Relaxed structures from a DFT study of an O vacancy near the interface of SiO2 on Si0.5Ge0.5(001) strained to Si

They can include metastable forms and reference structures, such as a clean host or a free molecule. Learned potentials proposed many of the starting structures, and made any amorphous part.

A periodic cell (Ge44H6O68Si89), relaxed in HSE06:
207
Lattice="10.8886 0 0 0 10.8886 0 0.5626 0.159 30.5215" pbc="T T T"
O 2.871 8.153 0.153
O 8.374 2.67 0.274
Si 4.412 4.152 0.634
Si 1.702 7.077 0.6
Si 3.941 9.314 0.642
Si 1.329 1.226 0.715
Si 7.285 1.539 0.775
Si 7.517 7.349 0.783
Si 9.154 9.107 0.759
Si 9.445 3.781 0.856
Si 2.815 5.396 1.878
Si 8.316 5.493 2.019
Ge 0.147 8.226 1.977
Ge 5.63 8.226 1.956
Si 2.808 10.863 2.021
Ge 5.721 2.796 2.06
Si 8.283 10.819 2.126
Ge 0.112 2.625 2.179
Ge 4.209 6.766 3.32
Ge 4.214 1.387 3.369
Si 1.541 4.081 3.397
Ge 9.717 6.793 3.445
Si 1.492 9.545 3.45
Si 7.019 4.159 3.487
Si 6.884 9.554 3.494
Ge 9.621 1.266 3.569
Si 2.888 2.769 4.799
Ge 5.555 5.436 4.845
Si 2.88 8.173 4.758
Si 8.308 8.197 4.804
Si 8.322 2.766 4.865
Ge 0.18 5.393 4.858
Ge 0.144 10.809 4.941
Ge 5.533 10.9 4.878
Ge 1.548 1.387 6.234
Ge 1.573 6.813 6.228
Ge 6.975 6.829 6.232
Si 4.156 9.514 6.227
Ge 6.964 1.396 6.258
Si 4.189 4.09 6.25
Si 9.665 4.07 6.264
Si 9.607 9.489 6.286
Si 8.302 5.412 7.623
Ge 0.15 8.171 7.645
Ge 5.577 8.22 7.643
Si 2.84 10.856 7.632
Ge 0.158 2.748 7.675
Ge 5.584 2.78 7.662
Si 2.868 5.424 7.664
Si 8.287 10.87 7.659
Ge 4.177 1.366 9.018
Ge 9.647 6.773 9.035
Si 1.51 9.533 9.049
Ge 9.631 1.359 9.079
Si 1.541 4.084 9.072
Si 6.984 4.104 9.062
Ge 4.204 6.821 9.075
Si 6.945 9.555 9.068
Si 8.3 8.175 10.401
Si 2.883 2.744 10.456
Si 8.298 2.769 10.479
Ge 5.607 5.426 10.478
Ge 11.022 5.393 10.466
Si 2.85 8.227 10.462
Ge 11.025 10.846 10.48
Ge 5.546 10.906 10.457
Si 9.594 9.488 11.82
Ge 1.562 1.35 11.866
Ge 6.907 1.419 11.884
Si 4.218 4.078 11.865
Si 9.642 4.084 11.898
Ge 1.534 6.794 11.851
Ge 7.013 6.819 11.88
Si 4.154 9.6 11.871
Ge 11.057 2.732 13.245
Si 2.907 5.42 13.243
Ge 10.958 8.133 13.221
Ge 5.585 8.266 13.18
Si 8.218 10.815 13.168
Si 8.328 5.425 13.327
Ge 5.551 2.809 13.383
Si 2.857 10.899 13.37
Ge 9.603 1.26 14.495
Si 1.578 4.077 14.623
Ge 4.265 6.871 14.593
Si 1.454 9.433 14.601
Si 6.904 9.556 14.657
Si 6.987 4.157 14.778
Ge 9.647 6.803 14.784
Ge 4.162 1.441 14.863
Si 10.924 10.742 15.868
Si 8.369 2.659 15.959
Si 2.803 8.116 15.995
Ge 11.161 5.389 16.08
Ge 5.762 5.745 16.139
Si 8.252 8.268 16.074
Si 2.996 3.076 16.239
Ge 5.611 10.89 16.172
O 1.073 0.895 16.59
Si 10.073 3.623 17.225
Si 7.297 1.179 17.418
Si 4.044 4.803 17.383
Si 1.986 6.412 17.41
Si 3.975 9.591 17.351
Si 9.433 9.771 17.368
Si 0.792 2.02 17.717
O 2.281 2.68 17.716
Ge 6.945 7.205 17.763
O 8.4 10.945 17.948
H 3.049 10.535 18.033
O 6.661 2.11 18.607
H 9.624 4.019 18.571
O 10.105 8.891 18.587
O 4.865 4.152 18.668
O 1.203 7.039 18.729
Si 5.339 8.564 18.888
O 11.206 1.247 19.054
Si 6.197 3.494 19.321
O 7.465 4.519 19.367
O 9.614 6.393 19.424
Si 10.715 7.6 19.378
Si 8.024 6.038 19.625
O 5.944 9.844 19.737
O 4.745 7.529 20.027
Si 10.917 1.236 20.636
O 5.779 3.137 20.825
O 11.096 8.122 20.862
O 9.33 1.161 21.001
O 0.645 2.598 21.214
O 7.791 6.317 21.222
Si 5.646 10.399 21.232
O 0.704 10.766 21.218
O 4.665 0.785 21.28
O 3.229 2.929 21.544
Si 4.579 7.661 21.639
Si 4.706 2.341 21.72
Si 10.948 9.408 21.826
O 1.599 4.953 21.932
O 7.048 10.867 21.858
O 3.065 7.239 22.001
O 4.929 9.193 22.049
Si 8.609 0.207 22.106
Si 1.766 3.333 22.102
O 9.363 9.665 22.063
O 5.567 6.682 22.446
Si 7.059 6.11 22.658
Si 2.35 6.06 22.841
O 7.011 4.553 23.116
O 5.243 2.525 23.235
O 0.783 9.133 23.233
O 8.783 0.872 23.559
O 1.504 2.826 23.607
O 3.496 5.235 23.628
O 1.367 6.694 23.945
O 7.755 6.95 23.857
Si 6.237 3.49 24.071
H 1.963 3.235 24.345
Si 0.684 8.07 24.438
O 10.048 7.752 24.775
O 7.255 2.545 24.889
Si 8.127 1.188 24.991
O 5.368 4.327 25.151
Si 3.957 5.098 25.158
Si 8.609 7.219 25.204
O 7.207 10.811 25.451
O 1.395 8.668 25.739
O 2.78 4.204 25.833
O 4.099 6.553 25.826
O 9.354 1.45 26.008
O 8.754 5.822 26.026
O 7.964 8.366 26.159
O 5.453 8.83 26.223
Si 6.897 9.554 26.432
H 2.864 10.615 26.399
O 0.797 2.68 26.676
Si 4.566 7.654 26.916
Si 2.164 9.44 26.928
Si 10.187 2.233 27.139
Si 2.07 3.56 27.132
O 9.394 3.613 27.483
Si 9.006 5.192 27.495
O 3.255 8.379 27.532
O 3.164 2.623 27.855
O 5.337 4.158 27.927
O 6.926 10.165 27.939
O 5.431 6.838 28.027
O 1.097 9.933 28.045
O 1.652 4.762 28.113
O 10.224 6.029 28.19
O 5.418 1.46 28.273
O 7.64 5.368 28.334
O 10.37 1.173 28.358
Si 4.613 2.834 28.533
Si 6.056 5.457 28.602
Si 6.182 0.232 29.014
Si 0.607 5.53 29.07
Si 11.042 10.758 29.066
O 9.937 9.752 29.705
O 1.43 6.715 29.798
O 5.116 10.223 29.842
H 7.784 7.265 29.876
O 7.267 0.912 29.99
O 4.454 3.15 30.112
O 10.912 4.485 30.139
O 5.785 5.39 30.204
H 2.503 2.29 30.269
O 0.991 0.339 30.359

A periodic cell (Ge88H12O137Si178), relaxed in HSE06:
415
Lattice="10.8886 10.8886 0 -10.8886 10.8886 0 0.5626 0.159 30.5215" pbc="T T T"
O -8.026 8.156 0.149
O 2.864 8.156 0.151
O -2.516 2.666 0.273
O -2.517 13.556 0.271
Si 1.7 7.076 0.6
Si -6.951 9.311 0.637
Si 3.94 9.312 0.638
Si -6.481 15.04 0.632
Si 4.408 15.038 0.629
Si 1.698 17.962 0.595
Si -9.562 12.102 0.713
Si 1.329 12.101 0.705
Si -3.377 7.338 0.78
Si -1.74 9.103 0.751
Si -3.602 12.421 0.773
Si 7.287 12.419 0.772
Si -3.378 18.225 0.783
Si -1.742 19.991 0.755
Si -1.443 3.776 0.855
Si -1.443 14.665 0.851
Si 2.818 5.399 1.881
Ge -5.264 8.217 1.948
Si 2.818 16.287 1.877
Si -2.574 5.487 2.021
Ge 0.137 8.221 1.972
Ge 5.625 8.217 1.951
Si -8.077 10.86 2.022
Si 2.812 10.862 2.019
Ge 5.713 13.67 2.049
Si -2.572 16.375 2.021
Ge 0.137 19.107 1.971
Si -2.597 10.816 2.126
Si 8.29 10.816 2.128
Ge -5.175 13.67 2.05
Ge 0.119 2.622 2.173
Ge 0.119 13.508 2.166
Ge -6.679 6.766 3.32
Ge 4.21 6.766 3.323
Si 1.545 4.075 3.39
Ge -1.173 6.789 3.444
Si -9.399 9.536 3.438
Si 1.491 9.539 3.437
Ge -6.675 12.271 3.37
Ge 4.213 12.273 3.37
Si 1.544 14.961 3.385
Ge -1.172 17.676 3.445
Si -3.878 4.146 3.475
Si -4.004 9.547 3.481
Si 6.884 9.546 3.484
Si -3.875 15.034 3.475
Ge -1.259 12.156 3.564
Ge 9.629 12.156 3.567
Ge 0.183 5.386 4.85
Si -8.013 8.168 4.759
Si -2.585 8.191 4.804
Si 2.875 8.171 4.76
Si -8.004 13.65 4.802
Si 2.883 13.651 4.801
Ge -5.326 16.319 4.837
Ge 0.186 16.272 4.848
Ge 5.559 16.32 4.837
Si -2.584 19.078 4.805
Si -2.572 2.76 4.862
Ge 0.15 10.804 4.931
Ge -5.35 10.893 4.869
Ge 5.538 10.894 4.87
Si -2.57 13.648 4.861
Ge 0.15 21.691 4.931
Ge -3.914 6.817 6.231
Ge 1.572 6.802 6.224
Si -6.73 9.512 6.218
Si 4.157 9.514 6.219
Ge -9.339 12.26 6.233
Ge 1.549 12.262 6.234
Si -6.695 14.975 6.238
Si 4.189 14.978 6.24
Ge -3.912 17.705 6.232
Ge 1.575 17.686 6.226
Si -1.223 4.067 6.253
Si -1.279 9.489 6.274
Ge -3.923 12.272 6.254
Ge 6.964 12.273 6.256
Si -1.221 14.955 6.253
Si -1.278 20.376 6.276
Si -2.58 5.405 7.624
Ge -5.316 8.212 7.636
Ge 0.144 8.164 7.636
Ge 5.573 8.212 7.633
Si -8.04 10.847 7.635
Si 2.848 10.851 7.636
Si -2.576 16.292 7.625
Ge 0.147 19.05 7.636
Ge 0.154 2.739 7.664
Si 2.877 5.418 7.657
Si -2.594 10.863 7.658
Si 8.294 10.862 7.659
Ge 0.154 13.629 7.668
Ge -5.306 13.659 7.653
Ge 5.58 13.662 7.652
Si 2.875 16.306 7.668
Ge -1.242 6.771 9.036
Si 1.51 9.521 9.038
Ge -6.705 12.249 9.018
Ge 4.18 12.255 9.02
Ge -1.237 17.657 9.037
Si 1.513 20.406 9.038
Si 1.547 4.074 9.052
Ge 4.205 6.816 9.069
Si -3.941 9.543 9.056
Si 6.947 9.542 9.056
Ge -1.257 12.244 9.078
Ge 9.633 12.244 9.076
Si -3.9 14.977 9.051
Si 1.542 14.96 9.065
Si 6.984 14.98 9.05
Ge 4.206 17.707 9.078
Si -2.593 8.169 10.405
Si 8.297 8.166 10.401
Ge 5.556 10.9 10.448
Si -8.005 13.63 10.449
Ge 0.149 5.387 10.451
Si 2.844 8.213 10.458
Ge 0.143 10.84 10.472
Ge -5.332 10.896 10.453
Si -2.593 13.648 10.485
Si 2.881 13.627 10.462
Si 8.295 13.65 10.478
Ge -5.274 16.307 10.464
Ge 0.145 16.275 10.465
Ge 5.616 16.307 10.473
Si 2.847 19.106 10.47
Ge 0.144 21.725 10.467
Si -1.289 9.487 11.814
Si 9.599 9.485 11.81
Si 4.155 9.589 11.847
Si -1.234 4.08 11.875
Si 4.225 4.074 11.851
Ge -3.875 6.809 11.881
Ge 1.535 6.781 11.854
Si -6.727 9.592 11.864
Ge -9.322 12.232 11.85
Ge 1.562 12.227 11.868
Ge -3.98 12.296 11.89
Ge 6.914 12.295 11.885
Si -1.242 14.967 11.891
Si 4.222 14.965 11.861
Ge -3.878 17.694 11.873
Ge 1.542 17.667 11.863
Ge 0.166 2.716 13.233
Si 2.916 5.405 13.241
Ge 0.068 8.126 13.219
Ge -5.316 8.245 13.193
Ge 5.579 8.259 13.17
Si -2.662 10.806 13.175
Si 8.231 10.806 13.173
Ge 0.066 19.014 13.216
Si -2.532 5.422 13.306
Si -8.018 10.908 13.35
Ge 0.173 13.618 13.252
Si -2.564 16.301 13.316
Si 2.919 16.298 13.266
Si 2.86 10.873 13.351
Ge -5.343 13.693 13.383
Ge 5.55 13.688 13.376
Ge -1.284 12.148 14.499
Ge 9.615 12.136 14.504
Si 1.583 4.053 14.609
Ge 4.26 6.868 14.586
Si 1.458 9.425 14.595
Si 6.907 9.544 14.647
Si 1.589 14.954 14.645
Ge 4.265 17.745 14.634
Si 1.464 20.34 14.56
Si -3.98 9.539 14.653
Si 7.018 15.037 14.736
Ge -1.235 6.796 14.786
Ge 4.162 12.291 14.832
Si -3.902 15.037 14.775
Ge -1.252 17.675 14.765
Ge -6.727 12.323 14.866
Si 0.042 10.743 15.864
Si 8.377 13.55 15.949
Si 0.055 21.613 15.87
Si 2.808 8.114 15.996
Si -2.522 13.541 15.967
Si 2.799 19.061 15.98
Ge 0.293 5.377 16.066
Ge -5.06 5.72 16.122
Ge 5.754 5.743 16.132
Si 8.243 8.246 16.066
Si -2.634 8.26 16.087
Ge 0.242 16.268 16.077
Si 2.989 3.064 16.241
Ge -5.266 10.879 16.167
Ge 5.618 10.883 16.167
Si 3.01 13.89 16.226
O 1.088 0.871 16.604
O 1.076 11.798 16.57
Si -0.798 3.615 17.211
Si -0.823 14.505 17.238
Si 3.975 9.599 17.349
Si 4.037 4.8 17.377
Si 1.996 6.404 17.406
Si -6.897 9.6 17.364
Si -1.447 9.772 17.371
Si 9.426 9.752 17.352
Si -3.593 12.06 17.419
Si 7.319 12.059 17.404
Si 4.236 15.499 17.358
Si 1.824 17.462 17.387
Si 0.796 2.006 17.722
O 2.283 2.67 17.724
Si 0.796 12.909 17.715
O 2.288 13.559 17.715
Ge -3.925 7.181 17.784
Ge 6.923 7.206 17.762
O 8.416 10.938 17.896
O 3.07 16.529 17.904
H 3.045 10.556 18.007
O -2.48 10.945 17.95
H -7.801 10.558 18.055
H -1.232 4.024 18.557
O -0.769 8.893 18.588
O -4.237 12.988 18.607
H -1.269 14.906 18.585
O 5.028 14.874 18.634
O 1.218 7.039 18.723
O 6.815 12.914 18.697
O -6.036 15.031 18.661
O 1.087 18.077 18.7
O -0.907 19.831 18.666
Si -5.536 8.549 18.895
Si 5.327 8.573 18.896
O 0.323 12.117 19.042
O 0.315 1.243 19.062
Si -4.707 14.372 19.319
O -3.322 4.481 19.414
O -1.245 6.399 19.448
Si -0.15 7.608 19.381
Si 6.34 14.302 19.375
O -3.442 15.399 19.368
O -1.32 17.294 19.448
Si -0.272 18.543 19.425
Si -2.907 16.924 19.63
Si -2.826 6.023 19.651
O -4.931 9.84 19.73
O 5.929 9.852 19.746
O -6.118 7.532 20.048
O 4.739 7.535 20.035
Si 0.012 1.237 20.642
Si 0.063 12.137 20.631
O -5.131 14.021 20.822
O 0.24 8.139 20.859
O 5.876 13.993 20.874
O 0.14 19.022 20.912
O 9.311 12.048 20.998
O -1.52 12.084 21.017
O 0.622 2.601 21.221
O -3.084 6.314 21.241
Si -5.22 10.405 21.224
Si 5.631 10.407 21.242
O -10.203 10.772 21.238
O 0.733 10.781 21.223
O 0.711 13.501 21.167
O -3.147 17.207 21.224
O -6.224 11.663 21.273
O 4.658 11.689 21.297
O -7.679 13.798 21.544
O 3.291 13.882 21.519
Si 4.56 7.67 21.645
Si -6.286 7.67 21.655
Si -6.197 13.218 21.717
Si 4.742 13.244 21.737
Si 0.079 9.423 21.823
O -3.818 10.903 21.827
O 1.593 4.949 21.93
O 7.032 10.864 21.874
O 1.617 15.866 21.917
Si 0.037 20.317 21.872
O 3.046 7.241 21.998
O -1.509 9.682 22.038
O 3.082 18.16 22.02
Si 1.751 3.329 22.104
O -5.911 9.197 22.063
O 4.901 9.203 22.053
O 9.349 9.696 22.137
Si -2.258 11.115 22.097
Si 8.588 11.122 22.125
Si 1.813 14.248 22.068
O -5.311 6.678 22.464
O 5.541 6.698 22.47
Si -3.818 6.111 22.677
Si -3.859 17 22.668
Si 2.337 6.06 22.839
Si 2.36 16.969 22.837
O -3.864 4.557 23.148
O -3.907 15.441 23.115
O 0.784 9.144 23.238
O -5.662 13.403 23.232
O 5.245 13.424 23.265
O 0.786 20.039 23.264
O 1.489 2.829 23.611
O 3.485 5.239 23.629
O -2.098 11.753 23.564
O 8.747 11.831 23.558
O 1.55 13.715 23.566
O 3.498 16.139 23.629
O 1.351 6.695 23.94
O -3.12 6.962 23.865
O 1.368 17.589 23.942
O -3.148 17.833 23.862
Si -4.669 14.369 24.069
Si 6.236 14.393 24.103
H 1.948 3.242 24.347
H 1.988 14.128 24.314
Si 0.688 8.079 24.44
Si 0.68 18.956 24.451
O -0.836 7.776 24.797
O -0.848 18.628 24.767
O -3.642 13.427 24.878
O 7.234 13.451 24.949
Si -2.766 12.073 24.989
Si 8.111 12.095 25.009
Si 3.946 5.096 25.158
Si -2.272 7.227 25.216
O -5.538 15.2 25.153
O 5.362 15.243 25.167
Si 3.945 16.002 25.162
Si -2.287 18.103 25.204
O -3.687 10.807 25.447
O 7.204 10.811 25.445
O 1.418 8.67 25.733
O 2.763 4.206 25.828
O 4.098 6.547 25.831
O 2.768 15.096 25.822
O 4.073 17.454 25.837
O 1.376 19.533 25.769
O -2.124 5.825 26.027
O -1.546 12.336 26.013
O 9.346 12.332 26.022
O -2.143 16.706 26.026
O -2.927 8.365 26.172
O 7.965 8.366 26.157
O -5.439 8.829 26.224
O 5.453 8.826 26.218
Si -3.996 9.554 26.433
Si 6.895 9.554 26.427
H -8.046 10.61 26.381
H 2.873 10.62 26.413
O 0.791 2.672 26.679
O 0.793 13.561 26.666
Si 4.568 7.65 26.917
Si -6.329 7.659 26.924
Si -8.733 9.439 26.936
Si 2.173 9.44 26.932
Si -0.707 2.231 27.148
Si 2.063 3.556 27.13
Si -0.704 13.117 27.138
Si 2.065 14.444 27.121
O -1.495 3.614 27.487
Si -1.881 5.193 27.497
O -7.631 8.394 27.547
O 3.261 8.378 27.538
O -1.492 14.499 27.484
Si -1.883 16.077 27.494
O -7.725 13.509 27.844
O 3.164 13.509 27.838
O -3.966 10.169 27.937
O 6.923 10.167 27.933
O -5.553 15.047 27.927
O 5.336 15.045 27.927
O -5.463 6.838 28.029
O 5.437 6.838 28.027
O 1.097 9.927 28.043
O 1.648 4.756 28.113
O 1.647 15.642 28.107
O 1.099 20.831 28.057
O -0.666 6.03 28.195
O -0.664 16.918 28.184
O -3.252 5.37 28.328
O 5.415 12.35 28.278
O -5.473 12.352 28.28
O -3.247 16.25 28.338
O -0.516 12.057 28.357
O 10.366 12.064 28.371
Si -6.282 13.725 28.531
Si 4.606 13.723 28.529
Si -4.831 16.344 28.603
Si 6.054 16.345 28.6
Si -4.71 11.121 29.014
Si 6.181 11.119 29.011
Si 0.607 5.527 29.07
Si 0.15 10.749 29.063
Si 11.033 10.756 29.075
Si 0.607 16.414 29.063
O -0.958 9.742 29.696
O 9.926 9.742 29.699
O 1.435 6.708 29.796
O -5.776 10.222 29.838
O 5.116 10.219 29.837
O 1.435 17.596 29.79
H -3.106 7.25 29.874
H -3.107 18.139 29.876
O -3.62 11.794 29.99
O 7.27 11.793 29.987
O 0.021 4.481 30.139
O -6.456 14.049 30.108
O 4.432 14.046 30.106
O 0.018 15.372 30.132
H 2.496 2.257 30.245
O 5.787 5.386 30.205
H 2.497 13.151 30.243
O 5.788 16.273 30.203
O -9.922 11.213 30.382
O 0.981 11.21 30.365
